Relaxed structures: I41/amd Mg2NF(001) on Fm-3m K2Te(111)

5 cells of Mg2NF(001) on 3 of K2Te(111), with [110] along [10-1]; the film is strained by +1.7% and −2.2% in the plane and +0.3% along its normal. The learned potential PET-MAD placed the film on the substrate, for up to three pairs of terminations. DFT then relaxed up to 6 Å on each side of the interface, with the rest of the substrate held and the rest of the film rigid, and the same atoms of each slab alone.

The interface (40 F, 24 K, 80 Mg, 40 N and 12 Te atoms), relaxed in r2SCAN+rVV10:
196
Lattice="5.7496 0 0 -2.8748 14.9378 0 0 0 50.4" pbc="T T F"
K -0.001 3.322 6.884
K 2.874 8.302 6.884
K -0.001 13.281 6.884
Te 0 0.001 7.989
Te 2.875 4.98 7.989
Te 0 9.959 7.989
K 2.883 1.669 9.203
K 0.008 6.648 9.203
K 2.883 11.627 9.203
K 0 0 11.537
K 2.875 4.979 11.537
K 0 9.959 11.537
Te 2.875 1.66 12.71
Te 0 6.639 12.71
Te 2.875 11.618 12.71
K 0 3.32 13.884
K 2.875 8.299 13.884
K 0 13.278 13.884
K 2.875 1.66 16.231
K 0 6.639 16.231
K 2.875 11.618 16.231
Te 0 3.32 17.405
Te 2.875 8.299 17.405
Te 0 13.278 17.405
K 0 0 18.578
K 2.875 4.979 18.578
K 0 9.959 18.578
K 0.053 3.312 20.874
K 3.041 8.282 20.922
K -0.152 13.223 20.91
Te 5.465 0.04 22.025
Te 3.098 4.995 22.043
Te 0.164 9.849 22.029
K 2.611 1.719 22.813
K 0.307 6.501 22.867
K 2.847 11.695 22.95
Mg 3.705 5.87 25.129
Mg 0.947 8.992 25.1
F -0.543 7.415 25.198
Mg 1.1 14.847 25.291
F 2.474 10.44 25.374
N 2.48 1.426 25.614
Mg 0.965 2.968 25.629
N 2.329 7.442 25.638
F -0.394 13.381 25.585
N -0.507 4.478 25.669
N 2.471 13.351 25.737
F 5.34 1.446 25.75
F 2.37 4.424 25.796
N -0.416 10.385 25.791
Mg -1.811 11.887 25.789
Mg 3.862 8.884 25.943
Mg 3.863 2.952 26.003
Mg 0.891 5.979 26.038
Mg 1.022 11.871 26.039
Mg -1.838 14.864 25.955
Mg 2.474 1.403 27.781
Mg -0.526 4.486 27.8
Mg 2.39 7.434 27.776
Mg -0.389 10.32 27.846
Mg 2.42 13.428 27.833
F 0.985 2.934 27.885
F -1.862 11.894 28.009
N 3.858 2.933 28.191
N 0.944 5.932 28.186
N 3.85 8.893 28.174
N 1.011 11.894 28.213
N -1.855 14.889 28.186
F 1.012 14.886 28.236
F 3.813 5.93 28.267
F 0.991 8.897 28.384
Mg 5.32 1.452 28.545
Mg 2.402 4.434 28.537
Mg -0.478 7.407 28.606
Mg 2.431 10.388 28.591
Mg -0.431 13.393 28.579
Mg 3.861 2.933 30.332
Mg 0.986 5.92 30.332
Mg 3.861 8.908 30.332
Mg 0.986 11.896 30.332
Mg -1.889 14.883 30.332
F 2.424 1.439 30.703
N 5.299 1.439 30.705
F -0.45 4.427 30.703
N 2.424 4.426 30.705
N -0.451 7.414 30.705
F 2.424 7.414 30.703
F -0.45 10.402 30.703
N 2.424 10.402 30.705
N -0.451 13.389 30.705
F 2.424 13.39 30.703
Mg 0.987 2.933 31.078
Mg 3.861 5.92 31.078
Mg 0.987 8.908 31.078
Mg -1.888 11.895 31.078
Mg 0.987 14.883 31.078
Mg 5.298 1.439 32.837
Mg 2.423 4.427 32.837
Mg -0.451 7.415 32.837
Mg 2.423 10.402 32.837
Mg -0.451 13.39 32.837
N 0.987 2.933 33.211
F 3.86 2.931 33.21
F 0.985 5.919 33.21
N 3.861 5.92 33.211
N 0.987 8.908 33.211
F 3.86 8.906 33.21
N -1.888 11.895 33.211
F 0.985 11.894 33.21
F -1.89 14.881 33.21
N 0.987 14.883 33.211
Mg 2.423 1.438 33.583
Mg -0.452 4.426 33.583
Mg 2.423 7.413 33.583
Mg -0.452 10.401 33.583
Mg 2.423 13.388 33.583
Mg 0.986 2.933 35.341
Mg 3.861 5.92 35.341
Mg 0.986 8.908 35.341
Mg -1.889 11.896 35.341
Mg 0.986 14.883 35.341
N 2.424 1.439 35.714
F 5.299 1.439 35.712
N -0.451 4.426 35.714
F 2.424 4.427 35.712
F -0.45 7.414 35.712
N 2.424 7.414 35.714
N -0.451 10.402 35.714
F 2.424 10.402 35.712
F -0.45 13.39 35.712
N 2.424 13.389 35.714
Mg 3.861 2.933 36.087
Mg 0.987 5.92 36.087
Mg 3.861 8.908 36.087
Mg 0.987 11.895 36.087
Mg -1.888 14.883 36.087
Mg 2.423 1.439 37.846
Mg -0.451 4.427 37.846
Mg 2.424 7.415 37.846
Mg -0.451 10.402 37.846
Mg 2.423 13.39 37.846
F 0.985 2.931 38.219
N 3.861 2.933 38.22
N 0.987 5.92 38.22
F 3.86 5.919 38.219
F 0.985 8.906 38.219
N 3.861 8.908 38.22
F -1.89 11.894 38.219
N 0.987 11.895 38.22
N -1.888 14.883 38.22
F 0.985 14.881 38.219
Mg 5.298 1.438 38.592
Mg 2.423 4.426 38.592
Mg -0.452 7.413 38.592
Mg 2.423 10.401 38.592
Mg -0.452 13.388 38.592
Mg 3.859 2.931 40.331
Mg 0.985 5.918 40.331
Mg 3.859 8.906 40.331
Mg 0.985 11.894 40.331
Mg -1.89 14.881 40.331
F 2.422 1.438 40.664
N 5.298 1.438 40.726
F -0.453 4.425 40.664
N 2.423 4.425 40.726
N -0.451 7.413 40.726
F 2.422 7.413 40.664
F -0.453 10.4 40.664
N 2.423 10.4 40.726
N -0.451 13.388 40.726
F 2.422 13.388 40.664
Mg 0.985 2.932 41.106
Mg 3.86 5.919 41.106
Mg 0.985 8.907 41.106
Mg -1.889 11.894 41.106
Mg 0.985 14.882 41.106
Mg 5.296 1.439 42.943
Mg 2.421 4.426 42.943
Mg -0.454 7.414 42.943
Mg 2.421 10.401 42.943
Mg -0.454 13.389 42.943
N 0.984 2.931 43.203
N 3.858 5.918 43.203
N 0.984 8.906 43.203
N -1.891 11.893 43.203
N 0.984 14.881 43.203
F 3.859 2.932 43.498
F 0.984 5.92 43.498
F 3.859 8.907 43.498
F 0.984 11.895 43.498
F -1.891 14.882 43.498
Mg 2.421 1.438 43.55
Mg -0.454 4.426 43.55
Mg 2.421 7.413 43.55
Mg -0.454 10.401 43.55
Mg 2.421 13.388 43.55

The strained slab of I41/amd Mg2NF(001) alone (40 F, 80 Mg and 40 N atoms), relaxed in r2SCAN+rVV10:
160
Lattice="5.7496 0 0 -2.8748 14.9378 0 0 0 32" pbc="T T F"
Mg 0.99 2.933 6.92
Mg 3.865 5.92 6.92
Mg 0.99 8.907 6.92
Mg -1.885 11.895 6.92
Mg 0.99 14.883 6.92
F 5.302 1.438 6.995
F 2.428 4.426 6.996
F -0.447 7.414 6.994
F 2.428 10.401 6.994
F -0.447 13.389 6.995
N 2.427 1.438 7.247
N -0.447 4.426 7.247
N 2.428 7.414 7.247
N -0.447 10.401 7.247
N 2.427 13.389 7.247
Mg 3.865 2.932 7.527
Mg 0.99 5.92 7.527
Mg 3.865 8.908 7.526
Mg 0.99 11.895 7.527
Mg -1.885 14.883 7.527
Mg 2.428 1.438 9.357
Mg -0.447 4.426 9.357
Mg 2.428 7.413 9.356
Mg -0.447 10.401 9.356
Mg 2.428 13.389 9.356
N 3.865 2.932 9.725
N 0.991 5.92 9.724
N 3.865 8.907 9.724
N 0.991 11.895 9.725
N -1.884 14.882 9.725
F 0.991 2.932 9.76
F 3.866 5.92 9.76
F 0.991 8.907 9.76
F -1.884 11.895 9.76
F 0.991 14.883 9.76
Mg 5.303 1.438 10.121
Mg 2.428 4.426 10.121
Mg -0.447 7.414 10.121
Mg 2.428 10.401 10.121
Mg -0.447 13.389 10.121
Mg 3.866 2.933 11.872
Mg 0.991 5.92 11.872
Mg 3.866 8.908 11.872
Mg 0.991 11.895 11.872
Mg -1.884 14.883 11.872
F 2.429 1.439 12.243
N 5.303 1.438 12.244
F -0.446 4.426 12.243
N 2.429 4.426 12.244
N -0.446 7.414 12.244
F 2.429 7.414 12.243
F -0.446 10.402 12.243
N 2.429 10.401 12.244
N -0.446 13.389 12.244
F 2.429 13.389 12.243
Mg 0.991 2.932 12.618
Mg 3.866 5.92 12.618
Mg 0.991 8.908 12.618
Mg -1.883 11.895 12.618
Mg 0.991 14.883 12.618
Mg 5.303 1.439 14.376
Mg 2.428 4.426 14.376
Mg -0.447 7.414 14.376
Mg 2.428 10.402 14.376
Mg -0.447 13.389 14.376
F 3.865 2.931 14.75
F 0.99 5.918 14.75
F 3.865 8.906 14.75
F 0.99 11.893 14.75
F -1.885 14.881 14.75
N 0.991 2.932 14.75
N 3.866 5.92 14.75
N 0.991 8.907 14.75
N -1.883 11.895 14.75
N 0.991 14.882 14.75
Mg 2.428 1.438 15.122
Mg -0.447 4.425 15.122
Mg 2.428 7.413 15.122
Mg -0.447 10.4 15.122
Mg 2.428 13.388 15.122
Mg 0.991 2.933 16.881
Mg 3.866 5.92 16.881
Mg 0.991 8.908 16.881
Mg -1.884 11.895 16.881
Mg 0.991 14.883 16.881
N 2.429 1.438 17.253
F 5.304 1.439 17.252
N -0.446 4.426 17.253
F 2.429 4.426 17.252
F -0.446 7.414 17.252
N 2.429 7.414 17.253
N -0.446 10.401 17.253
F 2.429 10.402 17.252
F -0.446 13.389 17.252
N 2.429 13.389 17.253
Mg 3.866 2.932 17.627
Mg 0.991 5.92 17.627
Mg 3.866 8.908 17.627
Mg 0.991 11.895 17.627
Mg -1.883 14.883 17.627
Mg 2.428 1.439 19.385
Mg -0.447 4.426 19.385
Mg 2.428 7.414 19.385
Mg -0.447 10.402 19.385
Mg 2.428 13.389 19.385
F 0.99 2.931 19.759
N 3.866 2.932 19.759
N 0.991 5.92 19.759
F 3.865 5.918 19.759
F 0.99 8.906 19.759
N 3.866 8.907 19.759
F -1.885 11.893 19.759
N 0.991 11.895 19.759
N -1.883 14.882 19.759
F 0.99 14.881 19.759
Mg 5.303 1.438 20.131
Mg 2.428 4.425 20.131
Mg -0.447 7.413 20.131
Mg 2.428 10.4 20.131
Mg -0.447 13.388 20.131
Mg 3.864 2.931 21.87
Mg 0.989 5.918 21.87
Mg 3.864 8.906 21.87
Mg 0.989 11.893 21.87
Mg -1.885 14.881 21.87
F 2.427 1.437 22.203
F -0.448 4.425 22.203
F 2.427 7.413 22.203
F -0.448 10.4 22.203
F 2.427 13.388 22.203
N 5.303 1.437 22.265
N 2.428 4.425 22.265
N -0.447 7.412 22.265
N 2.428 10.4 22.265
N -0.447 13.388 22.265
Mg 0.99 2.931 22.645
Mg 3.865 5.919 22.645
Mg 0.99 8.906 22.645
Mg -1.885 11.894 22.645
Mg 0.99 14.882 22.645
Mg 5.301 1.438 24.483
Mg 2.426 4.426 24.483
Mg -0.449 7.413 24.483
Mg 2.426 10.401 24.483
Mg -0.449 13.389 24.483
N 0.988 2.93 24.742
N 3.863 5.918 24.742
N 0.988 8.905 24.742
N -1.886 11.893 24.742
N 0.988 14.881 24.742
F 3.864 2.932 25.037
F 0.989 5.919 25.037
F 3.864 8.907 25.037
F 0.989 11.894 25.037
F -1.886 14.882 25.037
Mg 2.426 1.438 25.089
Mg -0.449 4.425 25.089
Mg 2.426 7.413 25.089
Mg -0.449 10.4 25.089
Mg 2.426 13.388 25.089
